Relaxed crystal structures

In2SnS (I-42d), relaxed in r2SCAN+rVV10:
{"group": "I-42d", "cell": {"a": 6.196, "c": 12.726}, "sites": [["In", "8d", 0.2672, 0.25, 0.125], ["Sn", "4a", 0, 0, 0], ["S", "4b", 0, 0, 0.5]]}

NbIn31Sn16S16 (P2), relaxed in r2SCAN+rVV10:
{"group": "P2", "cell": {"a": 12.352, "b": 12.373, "c": 12.721, "beta": 90.01}, "sites": [["Nb", "1a", 0, 0, 0], ["In", "1a", 0, 0.5484, 0], ["In", "1b", 0, 0.0629, 0.5], ["In", "1b", 0, 0.5543, 0.5], ["In", "1c", 0.5, 0.0451, 0], ["In", "1c", 0.5, 0.5435, 0], ["In", "1d", 0.5, 0.0633, 0.5], ["In", "1d", 0.5, 0.5622, 0.5], ["In", "2e", 0.0048, 0.3, 0.7581], ["In", "2e", 0.0096, 0.8027, 0.7397], ["In", "2e", 0.2408, 0.5527, 0.7491], ["In", "2e", 0.2432, 0.0599, 0.7467], ["In", "2e", 0.2454, 0.3109, 0.0017], ["In", "2e", 0.2501, 0.2948, 0.4983], ["In", "2e", 0.2501, 0.8134, 0.0021], ["In", "2e", 0.2514, 0.061, 0.2398], ["In", "2e", 0.2511, 0.7962, 0.4971], ["In", "2e", 0.2586, 0.556, 0.2492], ["In", "2e", 0.4902, 0.3038, 0.2499], ["In", "2e", 0.4927, 0.8055, 0.2482], ["Sn", "2e", 0.1067, 0.1664, 0.1028], ["Sn", "2e", 0.1219, 0.6825, 0.1279], ["Sn", "2e", 0.1258, 0.4256, 0.37], ["Sn", "2e", 0.1283, 0.9337, 0.3743], ["Sn", "2e", 0.3734, 0.6779, 0.8756], ["Sn", "2e", 0.3744, 0.9291, 0.6246], ["Sn", "2e", 0.3753, 0.1808, 0.8768], ["Sn", "2e", 0.3751, 0.4278, 0.6245], ["S", "2e", 0.123, 0.1816, 0.6255], ["S", "2e", 0.1239, 0.431, 0.876], ["S", "2e", 0.1266, 0.6757, 0.6191], ["S", "2e", 0.1268, 0.9264, 0.8698], ["S", "2e", 0.3725, 0.4279, 0.1247], ["S", "2e", 0.3728, 0.1776, 0.3718], ["S", "2e", 0.3752, 0.9297, 0.1248], ["S", "2e", 0.3768, 0.6795, 0.3737]]}

WIn31Sn16S16 (P2), relaxed in r2SCAN+rVV10:
{"group": "P2", "cell": {"a": 12.369, "b": 12.277, "c": 12.747, "beta": 90.35}, "sites": [["W", "1a", 0, 0, 0], ["In", "1a", 0, 0.5573, 0], ["In", "1b", 0, 0.0741, 0.5], ["In", "1b", 0, 0.5602, 0.5], ["In", "1c", 0.5, 0.0544, 0], ["In", "1c", 0.5, 0.5525, 0], ["In", "1d", 0.5, 0.0714, 0.5], ["In", "1d", 0.5, 0.5719, 0.5], ["In", "2e", 0.0058, 0.3045, 0.7599], ["In", "2e", 0.0125, 0.8142, 0.7406], ["In", "2e", 0.2406, 0.5599, 0.7488], ["In", "2e", 0.2418, 0.3154, 0.0018], ["In", "2e", 0.2451, 0.0717, 0.7439], ["In", "2e", 0.2469, 0.8261, 0.9991], ["In", "2e", 0.25, 0.0656, 0.2396], ["In", "2e", 0.2512, 0.8036, 0.4975], ["In", "2e", 0.2517, 0.3051, 0.4948], ["In", "2e", 0.2569, 0.5673, 0.2474], ["In", "2e", 0.4879, 0.3141, 0.2484], ["In", "2e", 0.4932, 0.8142, 0.2476], ["Sn", "2e", 0.1016, 0.167, 0.1007], ["Sn", "2e", 0.1196, 0.6955, 0.1267], ["Sn", "2e", 0.1247, 0.4341, 0.3662], ["Sn", "2e", 0.1268, 0.942, 0.3763], ["Sn", "2e", 0.3715, 0.6875, 0.8758], ["Sn", "2e", 0.3743, 0.9381, 0.6244], ["Sn", "2e", 0.3761, 0.1915, 0.8765], ["Sn", "2e", 0.3763, 0.4363, 0.6244], ["S", "2e", 0.1233, 0.4393, 0.8764], ["S", "2e", 0.1244, 0.1932, 0.6229], ["S", "2e", 0.1264, 0.6837, 0.6193], ["S", "2e", 0.1269, 0.9458, 0.8686], ["S", "2e", 0.3691, 0.4372, 0.1236], ["S", "2e", 0.3718, 0.1855, 0.3684], ["S", "2e", 0.375, 0.9383, 0.1242], ["S", "2e", 0.3767, 0.6888, 0.3724]]}

HfIn31Sn16S16 (P2), relaxed in r2SCAN+rVV10:
{"group": "P2", "cell": {"a": 12.388, "b": 12.313, "c": 12.756, "beta": 90.06}, "sites": [["Hf", "1a", 0, 0, 0], ["In", "1a", 0, 0.4366, 0], ["In", "1b", 0, 0.4309, 0.5], ["In", "1b", 0, 0.92, 0.5], ["In", "1c", 0.5, 0.44, 0], ["In", "1c", 0.5, 0.9384, 0], ["In", "1d", 0.5, 0.4201, 0.5], ["In", "1d", 0.5, 0.9184, 0.5], ["In", "2e", 0.0029, 0.6853, 0.2409], ["In", "2e", 0.0071, 0.1826, 0.2652], ["In", "2e", 0.2402, 0.4298, 0.2498], ["In", "2e", 0.2439, 0.6732, 0.9977], ["In", "2e", 0.2454, 0.9199, 0.2563], ["In", "2e", 0.2513, 0.1689, 0.9957], ["In", "2e", 0.251, 0.1857, 0.5039], ["In", "2e", 0.2509, 0.6858, 0.5019], ["In", "2e", 0.2519, 0.9174, 0.7622], ["In", "2e", 0.2588, 0.4258, 0.7517], ["In", "2e", 0.4901, 0.6786, 0.75], ["In", "2e", 0.4941, 0.1772, 0.7516], ["Sn", "2e", 0.1032, 0.8199, 0.9015], ["Sn", "2e", 0.1201, 0.3003, 0.8727], ["Sn", "2e", 0.1259, 0.5574, 0.6317], ["Sn", "2e", 0.1299, 0.0464, 0.6267], ["Sn", "2e", 0.3729, 0.3048, 0.1233], ["Sn", "2e", 0.3747, 0.0535, 0.3765], ["Sn", "2e", 0.3753, 0.5538, 0.3745], ["Sn", "2e", 0.3757, 0.8014, 0.1225], ["S", "2e", 0.1232, 0.5532, 0.1248], ["S", "2e", 0.1228, 0.7997, 0.3754], ["S", "2e", 0.1272, 0.3082, 0.3821], ["S", "2e", 0.1295, 0.0595, 0.1366], ["S", "2e", 0.3718, 0.5554, 0.8751], ["S", "2e", 0.3735, 0.8041, 0.6271], ["S", "2e", 0.376, 0.053, 0.8737], ["S", "2e", 0.3769, 0.303, 0.6273]]}

AgIn31Sn16S16 (P2), relaxed in r2SCAN+rVV10:
{"group": "P2", "cell": {"a": 12.304, "b": 12.438, "c": 12.639, "beta": 91.11}, "sites": [["Ag", "1a", 0, 0, 0], ["In", "1a", 0, 0.5523, 0], ["In", "1b", 0, 0.0686, 0.5], ["In", "1b", 0, 0.5593, 0.5], ["In", "1c", 0.5, 0.051, 0], ["In", "1c", 0.5, 0.5429, 0], ["In", "1d", 0.5, 0.0681, 0.5], ["In", "1d", 0.5, 0.5643, 0.5], ["In", "2e", 0.0146, 0.8014, 0.7455], ["In", "2e", 0.0165, 0.309, 0.7522], ["In", "2e", 0.2292, 0.0524, 0.2221], ["In", "2e", 0.2403, 0.3167, 0.9985], ["In", "2e", 0.2411, 0.0578, 0.7504], ["In", "2e", 0.2487, 0.5552, 0.7405], ["In", "2e", 0.2513, 0.8101, 0.9918], ["In", "2e", 0.2541, 0.8039, 0.4962], ["In", "2e", 0.2547, 0.2919, 0.4911], ["In", "2e", 0.2564, 0.5569, 0.249], ["In", "2e", 0.4847, 0.8114, 0.2489], ["In", "2e", 0.4856, 0.3009, 0.2471], ["Sn", "2e", 0.0828, 0.1863, 0.0936], ["Sn", "2e", 0.1198, 0.9342, 0.3728], ["Sn", "2e", 0.1252, 0.4289, 0.3724], ["Sn", "2e", 0.1252, 0.6873, 0.1253], ["Sn", "2e", 0.3716, 0.1859, 0.8775], ["Sn", "2e", 0.377, 0.9365, 0.6272], ["Sn", "2e", 0.3807, 0.4234, 0.6214], ["Sn", "2e", 0.3817, 0.68, 0.8693], ["S", "2e", 0.1276, 0.1844, 0.622], ["S", "2e", 0.129, 0.4436, 0.8709], ["S", "2e", 0.1293, 0.6812, 0.6168], ["S", "2e", 0.1303, 0.9268, 0.8666], ["S", "2e", 0.3603, 0.1734, 0.3547], ["S", "2e", 0.3692, 0.9343, 0.1182], ["S", "2e", 0.3695, 0.4299, 0.1232], ["S", "2e", 0.3749, 0.6827, 0.3759]]}

MoIn31Sn16S16 (P2), relaxed in r2SCAN+rVV10:
{"group": "P2", "cell": {"a": 12.391, "b": 12.235, "c": 12.744, "beta": 90.56}, "sites": [["Mo", "1a", 0, 0, 0], ["In", "1a", 0, 0.5692, 0], ["In", "1b", 0, 0.0861, 0.5], ["In", "1b", 0, 0.5703, 0.5], ["In", "1c", 0.5, 0.0658, 0], ["In", "1c", 0.5, 0.5614, 0], ["In", "1d", 0.5, 0.0827, 0.5], ["In", "1d", 0.5, 0.5834, 0.5], ["In", "2e", 0.0056, 0.3148, 0.761], ["In", "2e", 0.0146, 0.8262, 0.7403], ["In", "2e", 0.2399, 0.3251, 0.0017], ["In", "2e", 0.2411, 0.57, 0.7482], ["In", "2e", 0.2461, 0.0849, 0.7429], ["In", "2e", 0.2479, 0.0757, 0.2377], ["In", "2e", 0.2481, 0.8368, 0.9964], ["In", "2e", 0.2512, 0.8153, 0.4977], ["In", "2e", 0.2523, 0.3166, 0.4933], ["In", "2e", 0.2556, 0.5805, 0.2466], ["In", "2e", 0.4863, 0.3255, 0.248], ["In", "2e", 0.4929, 0.8258, 0.2476], ["Sn", "2e", 0.0983, 0.1762, 0.0982], ["Sn", "2e", 0.1186, 0.71, 0.1257], ["Sn", "2e", 0.1245, 0.4457, 0.3649], ["Sn", "2e", 0.126, 0.9532, 0.3764], ["Sn", "2e", 0.3729, 0.6971, 0.875], ["Sn", "2e", 0.3745, 0.9503, 0.6245], ["Sn", "2e", 0.3767, 0.2042, 0.8768], ["Sn", "2e", 0.3772, 0.4468, 0.624], ["S", "2e", 0.1231, 0.4511, 0.8764], ["S", "2e", 0.1245, 0.206, 0.6223], ["S", "2e", 0.1268, 0.6945, 0.6193], ["S", "2e", 0.1313, 0.9561, 0.8642], ["S", "2e", 0.3668, 0.4484, 0.1236], ["S", "2e", 0.3707, 0.1959, 0.3665], ["S", "2e", 0.3746, 0.9494, 0.1234], ["S", "2e", 0.3764, 0.7006, 0.3723]]}

TaIn31Sn16S16 (P1), relaxed in r2SCAN+rVV10:
{"group": "P1", "cell": {"a": 12.781, "b": 12.275, "c": 12.334, "alpha": 89.47, "beta": 89.93, "gamma": 90.82}, "sites": [["Ta", "1a", 0.1178, 0.3585, 0.6856], ["In", "1a", 0.3771, 0.8818, 0.8772], ["In", "1a", 0.153, 0.1555, 0.8019], ["In", "1a", 0.3718, 0.1162, 0.1239], ["In", "1a", 0.6189, 0.1258, 0.8794], ["In", "1a", 0.8788, 0.6429, 0.131], ["In", "1a", 0.6296, 0.8781, 0.1181], ["In", "1a", 0.8767, 0.8692, 0.3797], ["In", "1a", 0.1232, 0.8881, 0.1217], ["In", "1a", 0.363, 0.3794, 0.3805], ["In", "1a", 0.1268, 0.6218, 0.3646], ["In", "1a", 0.3768, 0.6148, 0.6217], ["In", "1a", 0.6266, 0.625, 0.385], ["In", "1a", 0.8668, 0.1407, 0.6239], ["In", "1a", 0.621, 0.3749, 0.6182], ["In", "1a", 0.8378, 0.3882, 0.8949], ["In", "1a", 0.1281, 0.875, 0.6328], ["In", "1a", 0.3854, 0.3776, 0.8884], ["In", "1a", 0.1162, 0.6243, 0.8671], ["In", "1a", 0.3759, 0.6159, 0.123], ["In", "1a", 0.6299, 0.6392, 0.8863], ["In", "1a", 0.8887, 0.13, 0.109], ["In", "1a", 0.6223, 0.3772, 0.1285], ["In", "1a", 0.8828, 0.3696, 0.3772], ["In", "1a", 0.122, 0.3728, 0.13], ["In", "1a", 0.3787, 0.8822, 0.3725], ["In", "1a", 0.1245, 0.1262, 0.368], ["In", "1a", 0.3733, 0.1164, 0.6027], ["In", "1a", 0.6311, 0.126, 0.374], ["In", "1a", 0.8933, 0.6178, 0.6181], ["In", "1a", 0.6313, 0.8712, 0.6144], ["In", "1a", 0.8898, 0.8785, 0.8773], ["Sn", "1a", 0.0309, 0.0322, -0.0322], ["Sn", "1a", 0.2414, 0.2431, -0.0029], ["Sn", "1a", 0.5024, 0.7486, 0.2485], ["Sn", "1a", 0.7619, 0.0034, 0.2442], ["Sn", "1a", 0.0309, 0.4717, 0.5083], ["Sn", "1a", 0.2498, 0.7492, 0.499], ["Sn", "1a", 0.491, 0.2455, 0.7439], ["Sn", "1a", 0.7404, 0.5143, 0.7426], ["Sn", "1a", -0.0081, 0.5011, 0.0054], ["Sn", "1a", 0.2466, 0.7476, 0], ["Sn", "1a", 0.4912, 0.2493, 0.2563], ["Sn", "1a", 0.7551, 0.503, 0.2549], ["Sn", "1a", -0.0012, 0.0051, 0.5087], ["Sn", "1a", 0.2248, 0.2643, 0.5152], ["Sn", "1a", 0.4987, 0.7511, 0.7502], ["Sn", "1a", 0.7499, -0.0009, 0.7543], ["S", "1a", -0.0427, 0.2946, 0.7458], ["S", "1a", 0.2658, -0.0082, 0.7406], ["S", "1a", 0.4991, -0.0007, 0.0027], ["S", "1a", 0.7589, 0.7591, 0.0016], ["S", "1a", 0.0049, 0.7584, 0.2524], ["S", "1a", 0.2489, 0.4976, 0.2453], ["S", "1a", 0.4964, 0.498, 0.4981], ["S", "1a", 0.7467, 0.2549, 0.497], ["S", "1a", 0.0002, 0.7505, 0.748], ["S", "1a", 0.2387, 0.4899, 0.7517], ["S", "1a", 0.5104, 0.5053, 0.0031], ["S", "1a", 0.7366, 0.246, 0.0087], ["S", "1a", 0, 0.2482, 0.2489], ["S", "1a", 0.2485, 0.0005, 0.2535], ["S", "1a", 0.509, -0.0022, 0.4939], ["S", "1a", 0.7574, 0.7432, 0.502]]}

TaIn31Sn16S16 (P2), no spin, relaxed in r2SCAN+rVV10:
{"group": "P2", "cell": {"a": 12.336, "b": 12.334, "c": 12.768, "beta": 90.55}, "sites": [["Ta", "1a", 0, -0.0116, 0], ["In", "1a", 0, 0.4366, 0], ["In", "1b", 0, 0.4331, 0.5], ["In", "1b", 0, 0.9204, 0.5], ["In", "1c", 0.5, 0.4344, 0], ["In", "1c", 0.5, 0.9395, 0], ["In", "1d", 0.5, 0.4202, 0.5], ["In", "1d", 0.5, 0.9173, 0.5], ["In", "2e", 0.0026, 0.684, 0.2407], ["In", "2e", 0.0016, 0.1853, 0.2708], ["In", "2e", 0.24, 0.4254, 0.2479], ["In", "2e", 0.2452, 0.6715, 0.9989], ["In", "2e", 0.2429, 0.9217, 0.2552], ["In", "2e", 0.2434, 0.1608, 0.9899], ["In", "2e", 0.2512, 0.1855, 0.5062], ["In", "2e", 0.2514, 0.6854, 0.4988], ["In", "2e", 0.2542, 0.912, 0.7643], ["In", "2e", 0.2614, 0.4283, 0.7521], ["In", "2e", 0.4922, 0.6787, 0.7492], ["In", "2e", 0.4964, 0.1781, 0.7525], ["Sn", "2e", 0.1018, 0.819, 0.9042], ["Sn", "2e", 0.1207, 0.3044, 0.8706], ["Sn", "2e", 0.128, 0.5596, 0.6311], ["Sn", "2e", 0.1332, 0.0429, 0.6278], ["Sn", "2e", 0.3668, 0.2985, 0.118], ["Sn", "2e", 0.374, 0.0548, 0.377], ["Sn", "2e", 0.374, 0.5514, 0.3725], ["Sn", "2e", 0.3751, 0.8042, 0.1228], ["S", "2e", 0.1231, 0.5528, 0.1255], ["S", "2e", 0.1222, 0.8004, 0.374], ["S", "2e", 0.1273, 0.3088, 0.3851], ["S", "2e", 0.1168, 0.0561, 0.1321], ["S", "2e", 0.3751, 0.5562, 0.8761], ["S", "2e", 0.3748, 0.8026, 0.6243], ["S", "2e", 0.3772, 0.053, 0.8719], ["S", "2e", 0.3779, 0.3039, 0.6285]]}

AuIn31Sn16S16 (P1), relaxed in r2SCAN+rVV10:
{"group": "P1", "cell": {"a": 12.673, "b": 12.351, "c": 12.41, "alpha": 89.95, "beta": 90, "gamma": 88.87}, "sites": [["Au", "1a", 0.1672, 0.423, 0.6369], ["In", "1a", 0.3729, 0.8896, 0.8715], ["In", "1a", 0.1135, 0.1297, 0.8644], ["In", "1a", 0.3733, 0.1183, 0.1262], ["In", "1a", 0.6211, 0.1204, 0.8804], ["In", "1a", 0.876, 0.6308, 0.1263], ["In", "1a", 0.6244, 0.8745, 0.1181], ["In", "1a", 0.8755, 0.8612, 0.3789], ["In", "1a", 0.1256, 0.879, 0.1389], ["In", "1a", 0.3745, 0.3901, 0.3709], ["In", "1a", 0.1235, 0.6168, 0.3643], ["In", "1a", 0.3809, 0.6226, 0.6253], ["In", "1a", 0.6295, 0.6281, 0.3894], ["In", "1a", 0.8771, 0.1356, 0.6308], ["In", "1a", 0.625, 0.3747, 0.6155], ["In", "1a", 0.8752, 0.3584, 0.8735], ["In", "1a", 0.1261, 0.8745, 0.6315], ["In", "1a", 0.3817, 0.3839, 0.8851], ["In", "1a", 0.1272, 0.629, 0.8764], ["In", "1a", 0.3826, 0.6226, 0.1262], ["In", "1a", 0.628, 0.6281, 0.8802], ["In", "1a", 0.866, 0.1263, 0.1226], ["In", "1a", 0.6286, 0.375, 0.1218], ["In", "1a", 0.8732, 0.353, 0.3731], ["In", "1a", 0.1257, 0.3753, 0.1307], ["In", "1a", 0.3705, 0.8871, 0.3812], ["In", "1a", 0.1145, 0.1295, 0.3664], ["In", "1a", 0.3531, 0.1385, 0.6286], ["In", "1a", 0.6175, 0.1202, 0.3889], ["In", "1a", 0.8959, 0.6107, 0.6282], ["In", "1a", 0.6282, 0.8781, 0.6135], ["In", "1a", 0.8761, 0.8599, 0.8731], ["Sn", "1a", -0.0028, -0.0037, -0.0017], ["Sn", "1a", 0.2476, 0.2469, -0.0044], ["Sn", "1a", 0.5015, 0.7548, 0.2571], ["Sn", "1a", 0.7469, -0.0041, 0.2554], ["Sn", "1a", 0.0199, 0.4649, 0.4931], ["Sn", "1a", 0.2467, 0.7446, 0.4969], ["Sn", "1a", 0.4983, 0.2526, 0.7484], ["Sn", "1a", 0.7516, 0.4959, 0.7489], ["Sn", "1a", -0.0027, 0.4975, -0.0041], ["Sn", "1a", 0.2541, 0.7574, 0.0033], ["Sn", "1a", 0.4998, 0.2497, 0.2508], ["Sn", "1a", 0.7529, 0.5004, 0.2555], ["Sn", "1a", -0.0032, -0.0001, 0.5006], ["Sn", "1a", 0.2268, 0.2783, 0.4908], ["Sn", "1a", 0.5029, 0.757, 0.7475], ["Sn", "1a", 0.7529, -0.0014, 0.7484], ["S", "1a", -0.0029, 0.2524, 0.7452], ["S", "1a", 0.2434, 0.0054, 0.748], ["S", "1a", 0.4993, -0.0004, 0.0006], ["S", "1a", 0.7496, 0.7489, 0.001], ["S", "1a", 0.0012, 0.7474, 0.2502], ["S", "1a", 0.2535, 0.504, 0.24], ["S", "1a", 0.5009, 0.5009, 0.4987], ["S", "1a", 0.7467, 0.2449, 0.5004], ["S", "1a", 0.0047, 0.7448, 0.7479], ["S", "1a", 0.2691, 0.5167, 0.7666], ["S", "1a", 0.5079, 0.5031, 0.0025], ["S", "1a", 0.7441, 0.2474, -0.002], ["S", "1a", -0.0058, 0.2454, 0.2385], ["S", "1a", 0.2474, 0.0068, 0.2551], ["S", "1a", 0.4835, 0.0107, 0.5066], ["S", "1a", 0.7639, 0.7388, 0.5062]]}

ZrIn31Sn16S16 (P2), relaxed in r2SCAN+rVV10:
{"group": "P2", "cell": {"a": 12.411, "b": 12.275, "c": 12.758, "beta": 90.12}, "sites": [["Zr", "1a", 0, 0, 0], ["In", "1a", 0, 0.5746, 0], ["In", "1b", 0, 0.0912, 0.5], ["In", "1b", 0, 0.5781, 0.5], ["In", "1c", 0.5, 0.0723, 0], ["In", "1c", 0.5, 0.5681, 0], ["In", "1d", 0.5, 0.0919, 0.5], ["In", "1d", 0.5, 0.5905, 0.5], ["In", "2e", 0.0024, 0.3238, 0.7604], ["In", "2e", 0.0095, 0.8291, 0.7347], ["In", "2e", 0.2401, 0.5791, 0.7499], ["In", "2e", 0.2422, 0.3353, 0.0026], ["In", "2e", 0.2465, 0.0917, 0.7423], ["In", "2e", 0.2513, 0.0918, 0.2375], ["In", "2e", 0.2512, 0.3248, 0.4968], ["In", "2e", 0.2507, 0.8243, 0.4964], ["In", "2e", 0.2535, 0.8406, 0.0021], ["In", "2e", 0.2573, 0.5867, 0.2474], ["In", "2e", 0.489, 0.3323, 0.2493], ["In", "2e", 0.494, 0.8332, 0.2487], ["Sn", "2e", 0.1018, 0.187, 0.0975], ["Sn", "2e", 0.1189, 0.7137, 0.1262], ["Sn", "2e", 0.1257, 0.4533, 0.3668], ["Sn", "2e", 0.1293, 0.9637, 0.3739], ["Sn", "2e", 0.3743, 0.7035, 0.8756], ["Sn", "2e", 0.3749, 0.9572, 0.6231], ["Sn", "2e", 0.3759, 0.2099, 0.8775], ["Sn", "2e", 0.3758, 0.456, 0.6252], ["S", "2e", 0.1229, 0.2118, 0.6243], ["S", "2e", 0.1228, 0.4573, 0.8757], ["S", "2e", 0.1272, 0.7014, 0.6182], ["S", "2e", 0.1344, 0.9499, 0.8595], ["S", "2e", 0.3694, 0.4551, 0.1248], ["S", "2e", 0.3734, 0.2058, 0.3717], ["S", "2e", 0.3763, 0.9572, 0.126], ["S", "2e", 0.3766, 0.7077, 0.3726]]}

In2SnS (I-42d), relaxed in HSEsol:
{"group": "I-42d", "cell": {"a": 6.159, "c": 12.611}, "sites": [["In", "8d", 0.2671, 0.25, 0.125], ["Sn", "4a", 0, 0, 0], ["S", "4b", 0, 0, 0.5]]}

NbIn31Sn16S16 (P1), no spin, relaxed in r2SCAN+rVV10:
{"group": "P1", "cell": {"a": 12.774, "b": 12.307, "c": 12.291, "alpha": 89.47, "beta": 89.97, "gamma": 90.68}, "sites": [["Nb", "1a", 0.1193, 0.3594, 0.6928], ["In", "1a", 0.3775, 0.8809, 0.8772], ["In", "1a", 0.1498, 0.152, 0.805], ["In", "1a", 0.3702, 0.1174, 0.1211], ["In", "1a", 0.6201, 0.1251, 0.8805], ["In", "1a", 0.8793, 0.6423, 0.1297], ["In", "1a", 0.6294, 0.878, 0.1182], ["In", "1a", 0.8771, 0.8692, 0.3795], ["In", "1a", 0.1231, 0.887, 0.1231], ["In", "1a", 0.3613, 0.3789, 0.3819], ["In", "1a", 0.1261, 0.6203, 0.3668], ["In", "1a", 0.377, 0.6155, 0.6213], ["In", "1a", 0.6275, 0.6252, 0.3853], ["In", "1a", 0.8662, 0.1407, 0.6239], ["In", "1a", 0.6213, 0.375, 0.617], ["In", "1a", 0.8385, 0.3861, 0.8931], ["In", "1a", 0.1281, 0.875, 0.6328], ["In", "1a", 0.3873, 0.3809, 0.8851], ["In", "1a", 0.1198, 0.6228, 0.8656], ["In", "1a", 0.3758, 0.6159, 0.1242], ["In", "1a", 0.6303, 0.6388, 0.8859], ["In", "1a", 0.8879, 0.1304, 0.1099], ["In", "1a", 0.6219, 0.3777, 0.1297], ["In", "1a", 0.8843, 0.37, 0.3782], ["In", "1a", 0.1213, 0.3738, 0.1296], ["In", "1a", 0.378, 0.8832, 0.3716], ["In", "1a", 0.1249, 0.1274, 0.3694], ["In", "1a", 0.3732, 0.1173, 0.6044], ["In", "1a", 0.6296, 0.1263, 0.3733], ["In", "1a", 0.8941, 0.618, 0.6184], ["In", "1a", 0.631, 0.8718, 0.6135], ["In", "1a", 0.8894, 0.8771, 0.8764], ["Sn", "1a", 0.0287, 0.0296, -0.0305], ["Sn", "1a", 0.2429, 0.2487, -0.006], ["Sn", "1a", 0.5026, 0.7488, 0.249], ["Sn", "1a", 0.7613, 0.0033, 0.2446], ["Sn", "1a", 0.0321, 0.4696, 0.5122], ["Sn", "1a", 0.2498, 0.7498, 0.4982], ["Sn", "1a", 0.4934, 0.2453, 0.7442], ["Sn", "1a", 0.7408, 0.5139, 0.7417], ["Sn", "1a", -0.0079, 0.5011, 0.0026], ["Sn", "1a", 0.2467, 0.7475, 0.0007], ["Sn", "1a", 0.489, 0.2497, 0.2556], ["Sn", "1a", 0.7564, 0.503, 0.255], ["Sn", "1a", -0.0013, 0.0054, 0.5087], ["Sn", "1a", 0.2236, 0.2651, 0.5193], ["Sn", "1a", 0.4995, 0.7511, 0.7491], ["Sn", "1a", 0.7499, -0.0015, 0.7536], ["S", "1a", -0.0421, 0.289, 0.749], ["S", "1a", 0.2659, -0.0083, 0.741], ["S", "1a", 0.4986, -0.0006, 0.0025], ["S", "1a", 0.7589, 0.7591, 0.0013], ["S", "1a", 0.0046, 0.757, 0.253], ["S", "1a", 0.2483, 0.4975, 0.2457], ["S", "1a", 0.496, 0.4981, 0.4974], ["S", "1a", 0.7469, 0.2548, 0.4959], ["S", "1a", 0.0013, 0.75, 0.7483], ["S", "1a", 0.2466, 0.4935, 0.7522], ["S", "1a", 0.5104, 0.5061, 0.0032], ["S", "1a", 0.7368, 0.2466, 0.0095], ["S", "1a", 0.0006, 0.2485, 0.2486], ["S", "1a", 0.2483, 0.0023, 0.2527], ["S", "1a", 0.5076, -0.0015, 0.4938], ["S", "1a", 0.7584, 0.7437, 0.5021]]}
